Relaxed surfaces of CuPaF6 (R-3)

Miller indices refer to the conventional cell with roughly a = 5.2 Å, c = 15.3 Å. A slab's termination, or an adsorbate's site, needn't be the most stable one. Unless it was free, the lattice is the bulk crystal's, which may come from another functional.

A (01-12) slab with CO added as an adsorbate (1 C, 2 Cu, 12 F, 1 O and 2 Pa atoms), relaxed in r2SCAN+rVV10 with the first 9 atoms held:
18
Lattice="5.1483 0 0 0 5.8881 0 0 0 23.2223" pbc="T T F"
F 3.215 3.973 6.476
F 1.507 0.167 7.76
F 0.723 3.081 7.823
Pa 2.455 4.227 8.351
Cu 5.093 1.297 8.49
F 4.17 5.417 8.877
F 3.439 2.439 9.015
F 1.71 4.592 10.301
F 0.864 1.818 10.421
F 3.547 0.78 11.803
F 4.059 3.797 11.755
Pa 0.017 2.069 12.318
F 1.605 3.347 12.943
F 1.081 0.323 12.951
Cu 2.875 5.056 13.129
F 4.341 2.216 14.202
C 3.673 5.134 14.719
O 4.192 5.158 15.726

A (01-12) slab (2 Cu, 12 F and 2 Pa atoms), relaxed in r2SCAN+rVV10 with the first 9 atoms held:
16
Lattice="5.1483 0 0 0 5.8881 0 0 0 23.2223" pbc="T T F"
F 3.215 3.973 6.476
F 1.507 0.167 7.76
F 0.723 3.081 7.823
Pa 2.455 4.227 8.351
Cu 5.093 1.297 8.49
F 4.17 5.417 8.877
F 3.439 2.439 9.015
F 1.71 4.592 10.301
F 0.864 1.818 10.421
F 4.285 3.973 11.707
F 3.555 0.998 11.848
Cu 2.63 5.117 12.229
Pa 0.123 2.187 12.373
F 1.855 3.334 12.9
F 1.069 0.357 12.961
F 4.51 2.441 14.248

A (01-12) slab (2 Cu, 12 F and 2 Pa atoms), relaxed in HSE06+D4 with the first 9 atoms held:
16
Lattice="5.1483 0 0 0 5.8881 0 0 0 23.2223" pbc="T T F"
F 3.215 3.973 6.476
F 1.507 0.167 7.76
F 0.723 3.081 7.823
Pa 2.455 4.227 8.351
Cu 5.093 1.297 8.49
F 4.17 5.417 8.877
F 3.439 2.439 9.015
F 1.71 4.592 10.301
F 0.864 1.818 10.421
F 4.367 3.927 11.724
F 3.581 1.027 11.858
Cu 2.668 5.091 12.301
Pa 0.153 2.15 12.374
F 1.873 3.24 12.935
F 1.031 0.347 13.024
F 4.537 2.43 14.229

A (01-12) slab with CO added as an adsorbate (1 C, 2 Cu, 12 F, 1 O and 2 Pa atoms), relaxed in HSE06+D4 with the first 9 atoms held:
18
Lattice="5.1483 0 0 0 5.8881 0 0 0 23.2223" pbc="T T F"
F 3.215 3.973 6.476
F 1.507 0.167 7.76
F 0.723 3.081 7.823
Pa 2.455 4.227 8.351
Cu 5.093 1.297 8.49
F 4.17 5.417 8.877
F 3.439 2.439 9.015
F 1.71 4.592 10.301
F 0.864 1.818 10.421
F 3.601 0.822 11.906
F 4.193 3.795 11.863
Pa 0.11 2.052 12.337
F 1.092 0.287 13.001
F 1.719 3.249 12.992
Cu 2.908 5.052 13.243
F 4.5 2.205 14.242
C 3.693 5.116 14.882
O 4.16 5.13 15.904
